Relaxed structures from a DFT study of these cases:
- an O vacancy with added N near the interface of amorphous HfO2 on amorphous In2O3
- an O vacancy near the interface of amorphous HfO2 on amorphous In2O3

They can include metastable forms and reference structures, such as a clean host or a free molecule. Learned potentials proposed many of the starting structures, and made any amorphous part.

A periodic cell (Hf40In52NO157, charge +1), relaxed in r2SCAN:
250
Lattice="11 0 0 0 11 0 0 0 26.2338" pbc="T T T"
Hf 7.714 8.122 0.203
Hf 5.7 5.4 0.307
O 9.53 7.169 0.269
O 5.802 9.436 0.31
O 10.955 4.574 0.402
In 1.831 5.644 0.458
O 3.967 6.345 0.491
O 1.017 0.854 0.582
In 9.798 0.239 0.654
O 7.695 0.909 0.76
O 2.69 3.658 0.988
O 2.72 9.69 1.101
In 4.184 8.242 1.257
In 5.698 0.322 1.421
In 0.719 2.909 1.405
O 3.757 1.269 1.613
O 6.616 7.056 1.596
O 8.65 9.38 1.645
In 10.755 8.309 1.839
O 9.86 2.001 1.946
In 7.874 2.86 2.05
O 1.554 7.197 1.99
O 5.624 4.537 2.104
In 2.084 0.158 2.448
O 6.091 1.971 2.702
In 4.204 3.05 2.695
O 0.963 4.716 2.895
O 0.198 10.146 3.054
O 8.204 4.659 3.185
O 1.317 1.945 3.308
O 4.305 7.479 3.299
In 7.494 9.228 3.313
O 5.625 10.196 3.3
In 6.386 5.986 3.429
In 10.128 5.362 3.577
In 2.396 6.412 3.692
O 10.018 7.469 3.688
In 10.263 1.478 3.975
O 3.515 4.506 4.138
O 8.225 1.982 4.162
O 7.104 7.617 4.466
O 2.669 10.576 4.509
In 1.602 3.594 4.624
In 6.336 0.939 4.656
O 4.35 2.002 4.692
In 4.248 9.049 4.77
O 10.425 3.472 4.899
In 0.782 9.575 5.01
O 7.893 10.393 5.001
O 2.267 8.042 5.166
In 8.174 3.7 5.383
O 6.355 5.035 5.391
O 1.312 5.611 5.484
In 8.9 7.597 5.574
O 10.712 0.481 5.727
O 9.192 5.571 5.667
In 4.787 3.689 5.852
In 3.21 0.866 6.152
O 5.074 10.675 6.173
O 6.702 2.423 6.341
O 1.871 2.582 6.434
O 10.344 8.894 6.464
O 4.603 7.92 6.62
In 8.984 10.583 6.717
In 10.797 4.891 6.81
In 2.64 6.734 6.87
In 6 6.355 7.109
O 4.152 5.207 7.192
O 7.544 7.922 7.158
In 0.334 1.645 7.539
O 4.225 2.311 7.545
O 9.786 3.187 7.618
O 1.891 10.917 7.625
In 5.67 9.419 7.831
In 6.05 1.467 8.1
O 1.523 5.024 8.061
O 7.409 10.81 8.183
O 10.13 0.16 8.431
O 1.582 7.719 8.356
In 2.952 3.645 8.533
O 9.837 6.072 8.462
In 0.432 9.409 8.532
O 7.181 5.233 8.595
In 8.186 7.314 9.076
O 5.973 7.865 9.174
O 4.731 10.947 9.162
O 1.522 2.166 9.353
In 9.072 4.128 9.357
In 0.689 6.204 9.529
In 2.689 0.37 9.621
O 9.631 8.848 9.619
O 6.439 2.291 9.989
O 4.065 4.35 10.077
In 8.68 10.938 10.067
In 6.086 4.388 10.191
O 1.432 9.925 10.399
O 10.777 4.543 10.461
O 9.398 1.908 10.654
In 5.362 0.878 11.15
In 0.465 2.703 11.157
O 8 4.404 11.203
O 3.531 7.313 11.242
O 7.923 7.455 11.188
In 5.577 7.867 11.178
O 6.807 10.509 11.263
O 0.646 7.067 11.383
O 3.425 1.188 11.474
O 5.802 5.812 11.725
In 9.858 8.227 11.702
O 1.97 4.192 11.925
In 2.062 8.605 11.898
In 3.733 5.322 11.991
O 9.155 10.196 12.034
In 8.508 2.756 12.392
In 7.713 5.972 12.706
O 0.9 1.461 12.844
In 0.338 5.384 12.757
O 10.327 3.633 12.965
O 4.573 3.602 13.088
O 5.903 8.401 13.14
In 2.883 2.426 13.193
O 0.309 8.992 13.22
O 9.623 6.749 13.279
In 7.339 9.893 13.27
In 10.458 10.894 13.449
O 3.211 9.139 13.532
O 7.165 3.299 13.928
O 9.269 1.544 13.951
O 5.634 0.397 14.156
O 4.084 6.041 14.166
O 1.588 3.832 14.451
O 0.943 6.397 14.506
O 6.946 5.84 14.602
Hf 0.104 2.569 14.706
O 8.911 9.163 14.718
N 7 0.329 14.836
O 3.26 1.193 14.833
Hf 5.451 4.285 14.764
Hf 4.51 8.106 14.757
In 2.195 10.426 14.837
Hf 10.542 7.826 15.005
O 0.403 0.467 15.248
Hf 7.936 2.22 15.543
Hf 2.483 5.462 15.521
O 9.617 3.627 15.605
O 6.243 8.379 15.745
O 1.163 8.771 15.701
O 3.67 3.869 15.928
Hf 4.907 0.624 16.074
O 3.845 9.731 16.07
O 5.927 2.618 16.157
O 9.348 6.498 16.233
O 3.358 7.188 16.302
Hf 7.237 6.814 16.417
O 9.044 0.854 16.545
Hf 8.098 10.056 16.479
O 0.78 2.414 16.704
O 5.734 5.402 16.675
O 10.111 9.633 17.084
Hf 9.404 4.687 17.282
O 1.724 5.048 17.332
Hf 0.007 0.641 17.443
Hf 2.283 8.521 17.376
O 6.235 10.67 17.375
O 8.009 3.231 17.464
O 3.647 1.188 17.613
Hf 2.554 3.043 17.606
O 7.93 8.36 17.698
O 1.588 10.405 17.831
Hf 6.229 4.014 17.971
O 0.665 7.479 18.102
O 7.69 5.629 18.214
O 4.392 3.453 18.523
O 10.598 4.438 18.794
Hf 9.962 8.614 18.831
O 8.395 10.405 18.856
O 1.466 1.613 18.998
O 10.025 1.554 19.047
Hf 6.525 9.707 19.094
O 3.208 9.03 19.175
Hf 2.928 0.16 19.328
Hf 1.205 5.8 19.328
O 5.856 7.844 19.334
O 3.148 6.235 19.547
O 2.114 3.858 19.588
O 9.045 7.196 19.911
O 4.968 10.782 19.861
O 6.14 4.475 20.046
Hf 0.223 2.9 20.116
Hf 7.153 6.403 20.185
O 10.508 9.922 20.234
Hf 8.898 0.606 20.442
Hf 4.078 3.679 20.485
Hf 4.024 7.647 20.475
O 7.19 1.811 20.614
O 0.493 7.428 20.595
O 3.663 1.715 20.781
O 7.124 10.245 21.085
O 0.291 4.904 21.165
O 1.946 10.733 21.209
O 8.425 5.135 21.289
O 9.567 2.488 21.362
Hf 5.595 0.797 21.514
O 5.48 6.64 21.464
Hf 0.854 9.091 21.703
Hf 7.445 3.499 21.841
Hf 9.906 6.526 21.814
O 1.074 2.45 21.987
O 3.179 4.713 21.959
O 7.787 7.596 21.997
O 2.789 8.063 22.007
O 5.363 2.875 22.138
O 9.307 0.116 22.388
O 10.013 8.518 22.616
O 4.265 10.929 22.736
Hf 2.46 1.056 22.799
Hf 8.033 9.549 22.877
Hf 1.315 4.433 22.988
O 6.452 4.794 23.201
O 0.683 6.469 23.158
Hf 10.222 1.778 23.293
Hf 6.441 6.819 23.34
O 8.203 2.809 23.549
O 6.789 0.333 23.573
Hf 4.432 4.389 23.59
O 6.144 8.844 23.649
O 0.808 0.592 23.837
O 2.987 2.813 23.797
O 1.163 9.04 23.794
O 9.264 6.264 23.89
O 4.52 6.441 23.892
O 10.763 3.645 23.999
Hf 2.61 7.309 23.964
O 2.483 5.217 24.501
Hf 5.019 10.31 24.54
Hf 10.467 7.864 24.658
O 8.585 9.001 24.786
O 3.131 0.429 24.861
O 3.514 8.894 24.947
O 9.346 1.152 25.053
Hf 7.404 1.76 25.099
In 9.383 4.711 25.292
O 6.893 6.569 25.359
O 4.983 3.847 25.477
Hf 1.747 10.11 25.519
O 5.463 1.106 25.623
O 1.27 7.362 25.579
In 3.531 2.24 25.866
O 7.757 3.676 26.223
O 10.863 9.508 26.227

A periodic cell (Hf40In52NO157, charge -1), relaxed in r2SCAN:
250
Lattice="11 0 0 0 11 0 0 0 26.2338" pbc="T T T"
O 10.887 9.501 0.026
Hf 7.721 8.156 0.211
Hf 5.605 5.475 0.331
O 9.524 7.16 0.27
O 5.839 9.479 0.27
O 10.991 4.588 0.419
O 3.915 6.449 0.533
In 9.835 0.244 0.62
O 1.07 0.832 0.581
In 1.818 5.708 0.553
O 7.727 0.889 0.745
O 2.72 3.689 0.998
O 2.803 9.667 1.129
In 5.726 0.351 1.397
In 0.765 2.923 1.43
In 4.337 8.289 1.421
O 3.775 1.276 1.6
O 6.527 7.191 1.656
O 8.674 9.359 1.667
O 9.911 1.989 1.882
In 10.724 8.33 1.909
In 7.932 2.863 2.046
O 5.579 4.612 2.115
O 1.506 7.237 2.082
In 2.127 0.145 2.458
O 6.094 2.028 2.638
In 4.18 3.075 2.7
O 1.016 4.744 2.9
O 8.243 4.697 3.091
O 0.213 10.171 3.098
O 5.645 10.153 3.216
O 1.374 1.945 3.296
In 7.511 9.159 3.338
O 4.27 7.484 3.396
In 6.483 5.944 3.464
In 10.161 5.331 3.627
O 9.979 7.443 3.721
In 2.363 6.428 3.787
In 10.291 1.39 3.903
O 8.254 1.946 4.06
O 3.49 4.514 4.181
In 6.342 0.925 4.544
O 7.14 7.577 4.528
O 2.707 10.535 4.487
O 4.334 1.997 4.631
O 10.415 3.395 4.725
In 1.56 3.597 4.675
In 4.263 9.028 4.857
O 7.914 10.403 4.945
In 0.83 9.594 5.085
O 2.26 8.023 5.283
O 6.409 5.005 5.409
In 8.303 3.569 5.457
O 1.236 5.579 5.559
O 10.707 0.442 5.691
O 9.241 5.475 5.693
In 8.95 7.501 5.657
In 4.796 3.706 5.806
In 3.211 0.856 6.115
O 5.132 10.691 6.129
O 6.688 2.386 6.161
O 1.823 2.525 6.433
O 10.377 8.852 6.474
O 4.642 7.907 6.647
In 8.998 10.513 6.678
In 2.622 6.693 6.985
In 10.744 4.908 7.059
In 6.028 6.312 7.148
O 4.183 5.181 7.231
O 7.598 7.871 7.216
O 4.221 2.32 7.438
O 9.621 3.048 7.37
In 0.326 1.535 7.526
O 1.884 10.833 7.526
In 6.014 1.314 7.784
In 5.76 9.28 7.905
O 1.593 4.98 8.108
O 7.412 10.73 8.081
O 10.102 6.454 8.345
O 10.133 0.042 8.407
In 2.967 3.551 8.547
O 7.295 5.119 8.554
O 1.704 7.644 8.57
In 0.331 9.176 8.59
O 4.691 10.908 8.909
In 8.264 7.106 9.117
O 5.942 7.573 9.131
O 1.526 2.08 9.329
In 8.699 3.406 9.291
In 2.651 0.241 9.537
O 6.643 2.363 9.492
In 0.743 5.989 9.726
O 9.523 8.835 9.735
O 10.511 4.22 9.85
In 6.051 4.456 10.14
In 8.606 10.751 10.058
O 4.068 4.109 10.181
O 1.353 9.893 10.386
O 9.318 1.725 10.601
In 5.579 0.801 10.718
O 6.614 9.966 10.789
In 0.374 2.788 11.076
O 7.867 4.225 11.212
O 7.914 7.224 11.214
In 5.68 7.943 11.195
O 3.616 1.017 11.254
O 3.555 7.385 11.279
O 1.686 4.716 11.442
O 0.418 7.112 11.421
O 5.744 5.825 11.744
In 9.648 8.239 11.837
In 1.952 8.56 11.874
In 3.661 5.371 11.953
O 8.853 10.208 12.202
O 6.642 1.289 12.368
In 8.296 2.553 12.369
O 1.093 1.695 12.759
O 10.221 3.656 12.785
In 7.696 5.739 12.76
In 3.135 2.139 12.946
In 0.271 5.44 12.899
O 4.417 3.695 13.131
O 5.786 8.656 13.194
In 6.941 10.387 13.247
O 0.161 9.005 13.251
O 9.528 6.71 13.419
O 3.067 9.053 13.558
In 10.099 10.723 13.792
O 9.279 1.615 13.981
O 7.212 3.567 14.064
O 1.524 4.048 14.246
O 4.041 6.075 14.198
O 3.656 0.981 14.576
Hf 0.158 2.637 14.56
O 6.803 6.049 14.606
O 0.947 6.515 14.566
Hf 4.494 8.102 14.745
Hf 5.403 4.371 14.795
In 2.198 10.442 14.792
O 8.942 9.255 14.933
N 6.896 0.377 15.147
O 0.48 0.547 15.136
Hf 10.495 7.831 15.059
Hf 7.896 2.246 15.539
Hf 2.449 5.5 15.521
O 9.726 3.698 15.595
O 1.071 8.868 15.75
O 3.586 3.866 15.921
O 6.106 8.397 15.903
Hf 4.971 0.635 16.138
O 3.814 9.773 16.064
O 5.884 2.705 16.212
O 9.321 6.546 16.287
O 3.292 7.224 16.32
Hf 7.187 6.891 16.454
O 9.152 0.995 16.57
O 0.933 2.45 16.563
Hf 8.112 10.232 16.597
O 5.696 5.432 16.696
O 10.166 9.829 17.25
Hf 9.42 4.719 17.256
Hf 0.076 0.756 17.441
O 8.021 3.279 17.432
O 1.715 5.094 17.363
Hf 2.266 8.595 17.357
O 6.172 10.689 17.512
Hf 2.572 3.115 17.629
O 3.718 1.248 17.656
O 7.967 8.432 17.752
O 1.656 10.506 17.819
Hf 6.237 4.051 17.975
O 0.652 7.534 18.128
O 7.662 5.661 18.237
O 4.39 3.551 18.546
O 10.604 4.464 18.796
Hf 9.975 8.656 18.858
O 8.343 10.528 18.873
O 1.488 1.691 18.972
O 10.071 1.587 19.073
O 3.174 9.052 19.192
Hf 6.535 9.697 19.158
Hf 2.954 0.197 19.338
Hf 1.205 5.848 19.344
O 5.851 7.827 19.34
O 2.118 3.913 19.632
O 3.146 6.264 19.6
O 9.051 7.212 19.938
O 4.949 10.728 19.956
Hf 0.237 2.954 20.135
O 6.155 4.487 20.088
Hf 7.159 6.415 20.203
O 10.473 9.95 20.293
Hf 8.919 0.645 20.456
Hf 4.086 3.716 20.511
Hf 4.027 7.69 20.494
O 7.189 1.831 20.634
O 0.499 7.475 20.629
O 3.688 1.748 20.776
O 7.144 10.257 21.12
O 0.29 4.952 21.185
O 1.942 10.777 21.211
O 8.431 5.162 21.322
O 9.575 2.53 21.366
O 5.488 6.683 21.506
Hf 5.613 0.809 21.555
Hf 0.861 9.133 21.739
Hf 7.443 3.522 21.85
Hf 9.903 6.564 21.835
O 1.09 2.499 22.003
O 3.19 4.743 21.995
O 7.804 7.625 22.019
O 2.796 8.087 22.039
O 5.364 2.893 22.177
O 9.307 0.157 22.41
O 10.023 8.553 22.655
Hf 2.46 1.081 22.822
O 4.257 10.957 22.755
Hf 8.049 9.579 22.898
Hf 1.317 4.473 23.017
O 6.464 4.809 23.225
O 0.672 6.495 23.202
Hf 10.23 1.818 23.294
Hf 6.475 6.829 23.371
O 8.205 2.807 23.538
O 6.786 0.348 23.562
Hf 4.442 4.406 23.617
O 6.168 8.854 23.673
O 0.805 0.618 23.818
O 2.997 2.831 23.827
O 1.174 9.061 23.825
O 9.239 6.302 23.909
O 10.756 3.687 24.013
O 4.553 6.452 23.957
Hf 2.632 7.325 23.997
O 2.492 5.243 24.523
Hf 5.032 10.324 24.551
Hf 10.483 7.889 24.686
O 8.602 9.043 24.821
O 3.13 0.434 24.882
O 3.539 8.918 24.921
O 9.366 1.163 25.04
Hf 7.429 1.786 25.11
In 9.402 4.77 25.34
O 6.893 6.577 25.418
O 4.982 3.891 25.514
O 5.477 1.147 25.606
O 1.294 7.398 25.612
Hf 1.8 10.079 25.579
In 3.538 2.249 25.882
O 7.821 3.639 26.21

A periodic cell (Hf40In52NO157, charge -1), relaxed in r2SCAN:
250
Lattice="11 0 0 0 11 0 0 0 26.2338" pbc="T T T"
O 10.907 9.508 0.029
Hf 7.731 8.187 0.212
O 5.87 9.512 0.241
Hf 5.519 5.546 0.303
O 9.535 7.179 0.276
O 0.001 4.601 0.404
In 9.855 0.255 0.624
O 1.087 0.848 0.579
In 1.792 5.75 0.649
O 3.865 6.543 0.593
O 7.747 0.895 0.745
O 2.728 3.719 0.996
O 2.834 9.688 1.135
In 5.743 0.387 1.379
In 0.774 2.936 1.416
In 4.399 8.361 1.527
O 3.789 1.306 1.589
O 6.499 7.294 1.695
O 8.685 9.374 1.671
O 9.92 2.009 1.876
In 10.709 8.365 1.934
In 7.945 2.894 2.034
O 5.576 4.674 2.081
O 1.49 7.294 2.153
In 2.146 0.167 2.461
O 6.102 2.069 2.625
In 4.188 3.125 2.676
O 1.013 4.777 2.877
O 8.244 4.739 3.065
O 0.219 10.202 3.1
O 5.631 10.152 3.157
O 1.377 1.968 3.291
In 7.491 9.155 3.328
In 6.486 5.976 3.462
O 4.283 7.533 3.492
In 10.16 5.358 3.629
O 9.955 7.465 3.74
In 2.38 6.484 3.839
In 10.294 1.424 3.9
O 8.257 1.991 4.058
O 3.49 4.573 4.163
In 6.328 0.961 4.528
O 2.705 10.549 4.49
O 4.299 2.067 4.593
O 7.131 7.6 4.566
O 10.429 3.43 4.731
In 1.577 3.628 4.653
O 7.915 10.443 4.891
In 4.294 9.072 4.973
In 0.836 9.615 5.086
O 6.405 5.037 5.406
O 2.281 8.06 5.365
In 8.29 3.587 5.468
O 1.241 5.603 5.563
O 10.707 0.461 5.68
O 9.231 5.481 5.701
In 8.94 7.507 5.688
In 4.794 3.739 5.793
In 3.2 0.901 6.09
O 5.125 10.818 6.065
O 6.671 2.417 6.162
O 1.805 2.558 6.43
O 10.374 8.869 6.465
In 8.992 10.534 6.63
O 4.682 8.017 6.79
In 10.755 4.882 7.034
In 2.622 6.723 7.037
O 4.171 5.219 7.207
In 6.018 6.333 7.152
O 7.609 7.855 7.285
O 4.212 2.355 7.421
O 9.632 3.022 7.367
In 0.323 1.529 7.519
O 1.869 10.861 7.528
In 5.973 1.29 7.756
O 7.421 10.755 8.016
O 1.587 4.99 8.118
In 5.851 9.221 8.215
O 10.136 6.452 8.303
O 10.127 0.02 8.392
In 2.953 3.553 8.535
O 7.331 5.019 8.531
O 1.713 7.659 8.635
In 0.315 9.166 8.583
O 4.632 10.917 8.896
In 8.296 6.997 9.126
O 5.936 7.322 9.18
O 1.504 2.097 9.341
In 8.671 3.34 9.274
In 2.614 0.255 9.549
O 6.61 2.28 9.519
In 0.721 5.979 9.73
O 9.532 8.775 9.726
O 10.448 4.245 9.85
In 8.6 10.705 9.988
In 6.048 4.43 10.119
O 4.058 4.122 10.161
O 6.576 9.775 10.398
O 1.317 9.908 10.425
O 9.333 1.679 10.608
In 5.569 0.654 10.738
In 0.327 2.822 11.06
O 7.847 4.14 11.214
O 7.939 7.134 11.218
In 5.725 7.829 11.23
O 3.607 0.989 11.289
O 3.583 7.342 11.311
O 0.447 7.086 11.447
O 1.66 4.667 11.459
O 5.756 5.735 11.796
In 9.656 8.188 11.83
In 1.987 8.538 11.856
In 3.655 5.316 11.953
O 8.892 10.167 12.115
O 6.751 0.997 12.327
In 8.236 2.463 12.361
O 0.962 1.558 12.707
O 10.202 3.644 12.802
In 7.737 5.643 12.773
In 0.259 5.431 12.937
In 3.062 2.104 12.973
O 4.386 3.636 13.137
O 5.818 8.676 13.165
O 0.175 9.018 13.245
In 10.451 10.956 13.289
O 9.526 6.714 13.428
In 7.167 10.239 13.466
O 3.07 9.061 13.556
O 9.27 1.558 13.966
O 7.185 3.5 14.031
O 1.543 3.96 14.217
O 4.02 6.053 14.186
O 3.617 0.988 14.612
Hf 0.109 2.634 14.602
O 6.816 5.993 14.598
O 0.863 6.469 14.646
Hf 4.485 8.087 14.719
Hf 5.383 4.345 14.789
O 8.796 9.216 14.852
In 2.206 10.418 14.853
O 0.467 0.528 15.096
Hf 10.45 7.939 15.07
N 6.883 0.407 15.198
Hf 2.427 5.495 15.528
Hf 7.894 2.232 15.554
O 9.708 3.704 15.599
O 1.119 8.824 15.75
O 3.573 3.859 15.925
O 6.097 8.382 15.86
O 3.843 9.754 16.071
Hf 4.965 0.616 16.156
O 5.884 2.717 16.216
O 9.318 6.568 16.295
O 3.299 7.203 16.308
Hf 7.187 6.884 16.428
O 9.157 0.987 16.595
O 0.908 2.426 16.578
Hf 8.12 10.219 16.57
O 5.689 5.434 16.685
O 10.154 9.723 17.123
Hf 9.416 4.742 17.271
Hf 0.073 0.724 17.418
O 8.024 3.287 17.434
O 1.714 5.077 17.369
Hf 2.269 8.548 17.388
O 6.188 10.683 17.528
Hf 2.574 3.102 17.637
O 3.721 1.233 17.666
O 7.921 8.422 17.746
O 1.651 10.47 17.808
Hf 6.234 4.057 17.966
O 7.66 5.665 18.229
O 0.653 7.524 18.161
O 4.391 3.543 18.543
O 10.602 4.454 18.802
Hf 9.939 8.655 18.831
O 8.408 10.465 18.864
O 1.5 1.668 18.966
O 10.092 1.555 19.065
O 3.172 9.033 19.214
Hf 6.56 9.673 19.152
Hf 2.959 0.173 19.347
Hf 1.206 5.835 19.371
O 5.85 7.817 19.368
O 2.125 3.897 19.635
O 3.151 6.262 19.6
O 9.073 7.194 19.922
O 4.96 10.702 19.957
Hf 0.25 2.933 20.131
O 6.16 4.484 20.083
Hf 7.167 6.406 20.212
O 10.506 9.916 20.267
Hf 8.933 0.629 20.45
Hf 4.098 3.697 20.513
Hf 4.038 7.67 20.523
O 7.205 1.815 20.615
O 0.533 7.433 20.677
O 3.698 1.729 20.771
O 7.174 10.25 21.101
O 0.302 4.931 21.194
O 1.956 10.758 21.217
O 8.44 5.151 21.321
O 9.589 2.512 21.352
Hf 5.628 0.79 21.548
O 5.503 6.664 21.542
Hf 0.875 9.112 21.746
Hf 7.457 3.504 21.84
Hf 9.913 6.553 21.845
O 1.102 2.481 22.001
O 3.21 4.737 21.989
O 7.821 7.618 22.001
O 2.812 8.055 22.072
O 5.38 2.879 22.163
O 9.337 0.137 22.391
O 10.036 8.543 22.657
O 4.273 10.946 22.749
Hf 2.48 1.069 22.824
Hf 8.062 9.572 22.892
Hf 1.331 4.463 23.027
O 6.488 4.785 23.234
O 0.64 6.463 23.25
Hf 10.25 1.8 23.286
Hf 6.54 6.802 23.396
O 6.804 0.326 23.541
O 8.226 2.778 23.515
Hf 4.458 4.406 23.615
O 6.191 8.831 23.669
O 0.826 0.601 23.818
O 3.009 2.829 23.823
O 1.184 9.038 23.838
O 9.184 6.308 23.906
O 10.765 3.67 24.01
O 4.613 6.434 24.042
Hf 2.657 7.314 24.037
O 2.523 5.242 24.505
Hf 5.056 10.315 24.55
Hf 10.495 7.885 24.7
O 8.618 9.047 24.817
O 3.151 0.435 24.882
O 3.555 8.925 24.914
O 9.386 1.133 25.024
Hf 7.457 1.778 25.104
In 9.413 4.768 25.326
O 4.975 3.913 25.526
O 6.909 6.58 25.465
O 5.497 1.164 25.58
O 1.306 7.391 25.635
Hf 1.823 10.079 25.585
In 3.546 2.259 25.878
O 7.874 3.599 26.182

A periodic cell (Hf40In52NO157, net moment 1 μB), relaxed in r2SCAN:
250
Lattice="11 0 0 0 11 0 0 0 26.2338" pbc="T T T"
Hf 7.709 8.153 0.193
Hf 5.647 5.445 0.312
O 9.517 7.178 0.268
O 5.82 9.479 0.275
O 10.953 4.59 0.405
In 1.817 5.675 0.479
O 3.933 6.403 0.5
O 1.032 0.847 0.58
In 9.805 0.245 0.654
O 7.693 0.916 0.761
O 2.682 3.679 0.991
O 2.764 9.675 1.12
In 4.279 8.269 1.332
In 5.688 0.351 1.404
In 0.717 2.92 1.413
O 3.74 1.28 1.601
O 6.525 7.156 1.606
O 8.651 9.39 1.634
O 9.862 2.005 1.929
In 10.731 8.312 1.853
In 7.873 2.873 2.043
O 1.511 7.192 2.019
O 5.58 4.588 2.104
In 2.086 0.151 2.455
O 6.064 2.007 2.673
In 4.174 3.07 2.689
O 0.94 4.704 2.897
O 0.195 10.138 3.043
O 8.165 4.689 3.166
O 5.595 10.179 3.241
O 1.303 1.937 3.302
O 4.291 7.457 3.346
In 7.481 9.235 3.296
In 6.315 6.026 3.451
In 10.106 5.353 3.581
In 2.357 6.411 3.718
O 9.98 7.458 3.68
In 10.238 1.473 3.97
O 8.204 1.997 4.106
O 3.477 4.519 4.137
O 7.089 7.64 4.46
O 2.657 10.557 4.502
In 6.3 0.944 4.61
In 1.571 3.581 4.633
O 4.3 2.01 4.658
In 4.232 9.041 4.805
O 10.389 3.457 4.879
O 7.887 10.435 4.941
In 0.766 9.571 5.015
O 2.236 8.03 5.184
In 8.12 3.716 5.336
O 6.311 5.067 5.4
O 1.265 5.592 5.496
In 8.877 7.563 5.574
O 10.688 0.452 5.704
O 9.175 5.544 5.657
In 4.743 3.704 5.835
In 3.185 0.857 6.144
O 5.076 10.679 6.137
O 6.65 2.434 6.24
O 1.813 2.539 6.416
O 10.328 8.86 6.443
O 4.574 7.918 6.624
In 8.964 10.538 6.682
In 10.754 4.832 6.831
In 2.598 6.71 6.889
O 4.105 5.198 7.199
In 5.947 6.336 7.2
O 7.553 7.899 7.16
O 4.18 2.326 7.494
In 0.308 1.59 7.553
O 9.765 3.117 7.618
O 1.863 10.884 7.607
In 5.679 9.363 7.86
In 6.012 1.426 7.959
O 1.493 4.973 8.072
O 7.383 10.78 8.094
O 10.097 0.089 8.411
O 1.537 7.668 8.379
O 9.819 5.99 8.453
In 0.409 9.37 8.542
In 2.926 3.608 8.572
O 7.192 5.141 8.594
O 4.69 10.929 9.014
In 8.184 7.212 9.063
O 5.921 7.675 9.095
O 1.488 2.126 9.362
In 9.009 3.953 9.399
In 0.632 6.136 9.541
In 2.686 0.34 9.615
O 9.607 8.793 9.63
O 6.465 2.28 9.775
In 8.608 10.824 10.031
O 4.052 4.351 10.083
In 6.067 4.347 10.199
O 1.42 9.899 10.386
O 10.716 4.477 10.481
O 9.366 1.829 10.608
O 6.644 9.982 10.878
In 5.505 0.773 10.976
In 0.371 2.609 11.169
O 7.95 7.289 11.165
In 5.691 7.942 11.171
O 7.934 4.25 11.253
O 3.596 7.363 11.262
O 3.534 1.163 11.37
O 0.61 7.019 11.386
O 5.805 5.831 11.72
In 9.78 8.199 11.715
O 1.974 4.166 11.877
In 2.038 8.562 11.871
In 3.737 5.363 11.977
O 9.022 10.189 12.071
In 8.321 2.537 12.415
O 6.766 1.148 12.553
In 0.296 5.289 12.72
In 7.715 5.82 12.727
O 0.915 1.402 12.856
In 2.933 2.41 13.041
O 10.247 3.534 12.958
O 4.577 3.664 13.132
O 5.859 8.548 13.197
O 0.251 8.961 13.17
In 7.158 10.172 13.214
O 9.596 6.689 13.289
O 3.147 9.1 13.542
In 10.356 10.819 13.546
O 9.214 1.497 14.059
O 7.256 3.512 14.122
O 4.054 6.06 14.18
O 1.599 3.801 14.407
O 0.944 6.36 14.45
O 3.585 1.084 14.581
O 6.854 6.013 14.595
Hf 0.102 2.558 14.684
Hf 4.512 8.089 14.74
Hf 5.458 4.344 14.797
O 8.997 9.263 14.786
In 2.217 10.461 14.776
Hf 10.54 7.772 14.934
N 6.843 0.317 15.089
O 0.471 0.483 15.248
Hf 2.464 5.463 15.498
Hf 7.923 2.256 15.624
O 9.674 3.636 15.669
O 1.106 8.783 15.684
O 6.129 8.378 15.88
O 3.641 3.877 15.963
Hf 4.872 0.686 16.118
O 3.821 9.786 16.058
O 5.905 2.673 16.238
O 9.352 6.529 16.224
O 3.307 7.203 16.298
Hf 7.215 6.872 16.431
Hf 8.25 10.149 16.518
O 9.141 0.962 16.634
O 0.87 2.434 16.681
O 5.725 5.437 16.701
O 10.195 9.769 17.215
Hf 9.416 4.74 17.292
O 1.712 5.089 17.342
Hf 2.268 8.571 17.336
O 6.291 10.742 17.349
Hf 0.075 0.72 17.495
O 8.019 3.281 17.499
O 3.672 1.239 17.63
Hf 2.56 3.123 17.636
O 7.998 8.424 17.697
O 1.653 10.466 17.832
Hf 6.229 4.056 17.992
O 0.677 7.521 18.128
O 7.686 5.678 18.233
O 4.398 3.495 18.559
O 10.607 4.479 18.812
Hf 10 8.645 18.874
O 8.394 10.466 18.889
O 1.485 1.655 19.024
O 10.056 1.593 19.099
Hf 6.543 9.742 19.061
O 3.214 9.045 19.169
Hf 2.94 0.179 19.347
Hf 1.216 5.843 19.341
O 5.881 7.877 19.339
O 2.116 3.905 19.619
O 3.166 6.248 19.584
O 4.983 10.819 19.836
O 9.054 7.223 19.933
Hf 0.231 2.948 20.146
O 6.149 4.505 20.079
Hf 7.161 6.435 20.198
O 10.515 9.959 20.282
Hf 8.905 0.644 20.464
Hf 4.087 3.714 20.513
Hf 4.037 7.684 20.476
O 7.195 1.841 20.628
O 0.496 7.468 20.611
O 3.674 1.743 20.792
O 7.113 10.261 21.089
O 0.294 4.945 21.188
O 1.965 10.754 21.214
O 8.431 5.165 21.309
O 9.567 2.534 21.391
Hf 5.6 0.818 21.511
O 5.489 6.679 21.483
Hf 0.866 9.121 21.73
Hf 9.906 6.557 21.83
Hf 7.453 3.526 21.854
O 1.085 2.486 22.003
O 3.182 4.741 21.989
O 7.798 7.622 22.012
O 2.802 8.081 22.018
O 5.367 2.896 22.158
O 9.296 0.151 22.408
O 10.02 8.549 22.637
O 4.271 10.95 22.731
Hf 2.464 1.077 22.811
Hf 8.028 9.577 22.88
Hf 1.315 4.464 23.009
O 6.457 4.812 23.216
O 0.681 6.499 23.182
Hf 10.225 1.806 23.308
Hf 6.458 6.834 23.355
O 6.792 0.347 23.577
O 8.201 2.831 23.563
Hf 4.439 4.404 23.608
O 6.15 8.856 23.658
O 0.804 0.61 23.82
O 2.99 2.831 23.815
O 1.176 9.061 23.809
O 9.254 6.292 23.898
O 4.537 6.452 23.926
O 10.762 3.673 24.014
Hf 2.625 7.328 23.979
O 2.484 5.241 24.52
Hf 5.023 10.329 24.54
Hf 10.473 7.891 24.669
O 8.584 9.029 24.794
O 3.125 0.435 24.863
O 3.529 8.915 24.932
O 9.353 1.169 25.062
Hf 7.409 1.777 25.107
In 9.374 4.742 25.307
O 6.9 6.574 25.384
O 4.969 3.876 25.5
O 5.456 1.143 25.61
O 1.281 7.399 25.593
Hf 1.773 10.094 25.554
In 3.517 2.251 25.872
O 7.767 3.674 26.223
O 10.868 9.514 26.23
